Relaxed structures: Na2HgSiSe4

In Na2HgSiSe4, every Se atom was replaced by S or Te. Each began in the structure of Na2HgSiSe4, and the atoms and the lattice relaxed within its symmetry.

Na2HgSiSe4 (I-42m), relaxed in HSE06 (our DFT code):
{"group": "I-42m", "cell": {"a": 5.809, "c": 13.415}, "sites": [["Hg", "2a", 0, 0, 0], ["Na", "4d", 0, 0.5, 0.25], ["Se", "8i", 0.218, 0.218, 0.6049], ["Si", "2b", 0, 0, 0.5]]}

Na2HgSiSe4 (I-42m), relaxed in LDA (GPAW):
{"group": "I-42m", "cell": {"a": 5.68, "c": 13.245}, "sites": [["Hg", "2a", 0, 0, 0], ["Na", "4d", 0, 0.5, 0.25], ["Se", "8i", 0.2204, 0.2204, 0.6068], ["Si", "2b", 0, 0, 0.5]]}

Na2HgSiSe4 (I-42m), relaxed in vdW-DF3-opt2 (Quantum ESPRESSO):
{"group": "I-42m", "cell": {"a": 5.819, "c": 13.389}, "sites": [["Hg", "2a", 0, 0, 0], ["Na", "4d", 0, 0.5, 0.25], ["Se", "8i", 0.2179, 0.2179, 0.607], ["Si", "2b", 0, 0, 0.5]]}

Na2HgSiSe4 (I-42m), relaxed in MS2 (VASP):
{"group": "I-42m", "cell": {"a": 5.789, "c": 13.319}, "sites": [["Hg", "2a", 0, 0, 0], ["Na", "4d", 0, 0.5, 0.25], ["Se", "8i", 0.218, 0.218, 0.6058], ["Si", "2b", 0, 0, 0.5]]}

Na2HgSiS4 (I-42m), relaxed in vdW-DF3-opt2 (Quantum ESPRESSO):
{"group": "I-42m", "cell": {"a": 5.541, "c": 12.724}, "sites": [["Hg", "2a", 0, 0, 0], ["Na", "4d", 0, 0.5, 0.25], ["S", "8i", 0.214, 0.214, 0.6051], ["Si", "2b", 0, 0, 0.5]]}

Na2HgSiS4 (I-42m), relaxed in MS2 (VASP):
{"group": "I-42m", "cell": {"a": 5.522, "c": 12.652}, "sites": [["Hg", "2a", 0, 0, 0], ["Na", "4d", 0, 0.5, 0.25], ["S", "8i", 0.2134, 0.2134, 0.6043], ["Si", "2b", 0, 0, 0.5]]}

Na2HgSiTe4 (I-42m), relaxed in PBEsol (our DFT code):
{"group": "I-42m", "cell": {"a": 6.176, "c": 14.614}, "sites": [["Hg", "2a", 0, 0, 0], ["Na", "4d", 0, 0.5, 0.25], ["Si", "2b", 0, 0, 0.5], ["Te", "8i", 0.2261, 0.2261, 0.6061]]}

Na2HgSiTe4 (I-42m), relaxed in r2SCAN (our DFT code):
{"group": "I-42m", "cell": {"a": 6.257, "c": 14.545}, "sites": [["Hg", "2a", 0, 0, 0], ["Na", "4d", 0, 0.5, 0.25], ["Si", "2b", 0, 0, 0.5], ["Te", "8i", 0.2244, 0.2244, 0.6065]]}

Na2HgSiTe4 (I-42m), relaxed in LDA (GPAW):
{"group": "I-42m", "cell": {"a": 6.088, "c": 14.384}, "sites": [["Hg", "2a", 0, 0, 0], ["Na", "4d", 0, 0.5, 0.25], ["Si", "2b", 0, 0, 0.5], ["Te", "8i", 0.2273, 0.2273, 0.6074]]}

Na2HgSiTe4 (I-42m), relaxed in vdW-DF3-opt2 (Quantum ESPRESSO):
{"group": "I-42m", "cell": {"a": 6.261, "c": 14.541}, "sites": [["Hg", "2a", 0, 0, 0], ["Na", "4d", 0, 0.5, 0.25], ["Si", "2b", 0, 0, 0.5], ["Te", "8i", 0.225, 0.225, 0.6081]]}

Na2HgSiTe4 (I-42m), relaxed in MS2 (VASP):
{"group": "I-42m", "cell": {"a": 6.221, "c": 14.524}, "sites": [["Hg", "2a", 0, 0, 0], ["Na", "4d", 0, 0.5, 0.25], ["Si", "2b", 0, 0, 0.5], ["Te", "8i", 0.2259, 0.2259, 0.6059]]}

Na2HgSiTe4 (I-42m), relaxed in HISS (our DFT code):
{"group": "I-42m", "cell": {"a": 6.199, "c": 14.624}, "sites": [["Hg", "2a", 0, 0, 0], ["Na", "4d", 0, 0.5, 0.25], ["Si", "2b", 0, 0, 0.5], ["Te", "8i", 0.2249, 0.2249, 0.6049]]}

Na2HgSiS4 (I-42m), held on the lattice of Na2HgSiSe4, relaxed in HSE06 (our DFT code):
{"group": "I-42m", "cell": {"a": 5.809, "c": 13.415}, "sites": [["Hg", "2a", 0, 0, 0], ["Na", "4d", 0, 0.5, 0.25], ["S", "8i", 0.2106, 0.2106, 0.5974], ["Si", "2b", 0, 0, 0.5]]}

Na2HgSiS4 (I-42m), held on the lattice of Na2HgSiSe4, relaxed in PBEsol (our DFT code):
{"group": "I-42m", "cell": {"a": 5.753, "c": 13.443}, "sites": [["Hg", "2a", 0, 0, 0], ["Na", "4d", 0, 0.5, 0.25], ["S", "8i", 0.2123, 0.2123, 0.5978], ["Si", "2b", 0, 0, 0.5]]}

Na2HgSiS4 (I-42m), held on the lattice of Na2HgSiSe4, relaxed in r2SCAN (our DFT code):
{"group": "I-42m", "cell": {"a": 5.811, "c": 13.355}, "sites": [["Hg", "2a", 0, 0, 0], ["Na", "4d", 0, 0.5, 0.25], ["S", "8i", 0.2099, 0.2099, 0.5983], ["Si", "2b", 0, 0, 0.5]]}

Na2HgSiS4 (I-42m), held on the lattice of Na2HgSiSe4, relaxed in LDA (GPAW):
{"group": "I-42m", "cell": {"a": 5.68, "c": 13.245}, "sites": [["Hg", "2a", 0, 0, 0], ["Na", "4d", 0, 0.5, 0.25], ["S", "8i", 0.2138, 0.2138, 0.5992], ["Si", "2b", 0, 0, 0.5]]}

Na2HgSiS4 (I-42m), held on the lattice of Na2HgSiSe4, relaxed in vdW-DF3-opt2 (Quantum ESPRESSO):
{"group": "I-42m", "cell": {"a": 5.819, "c": 13.389}, "sites": [["Hg", "2a", 0, 0, 0], ["Na", "4d", 0, 0.5, 0.25], ["S", "8i", 0.2098, 0.2098, 0.5996], ["Si", "2b", 0, 0, 0.5]]}

Na2HgSiS4 (I-42m), held on the lattice of Na2HgSiSe4, relaxed in MS2 (VASP):
{"group": "I-42m", "cell": {"a": 5.789, "c": 13.319}, "sites": [["Hg", "2a", 0, 0, 0], ["Na", "4d", 0, 0.5, 0.25], ["S", "8i", 0.2094, 0.2094, 0.5987], ["Si", "2b", 0, 0, 0.5]]}

Na2HgSiS4 (I-42m), held on the lattice of Na2HgSiSe4, relaxed in HISS (our DFT code):
{"group": "I-42m", "cell": {"a": 5.76, "c": 13.433}, "sites": [["Hg", "2a", 0, 0, 0], ["Na", "4d", 0, 0.5, 0.25], ["S", "8i", 0.2115, 0.2115, 0.5964], ["Si", "2b", 0, 0, 0.5]]}
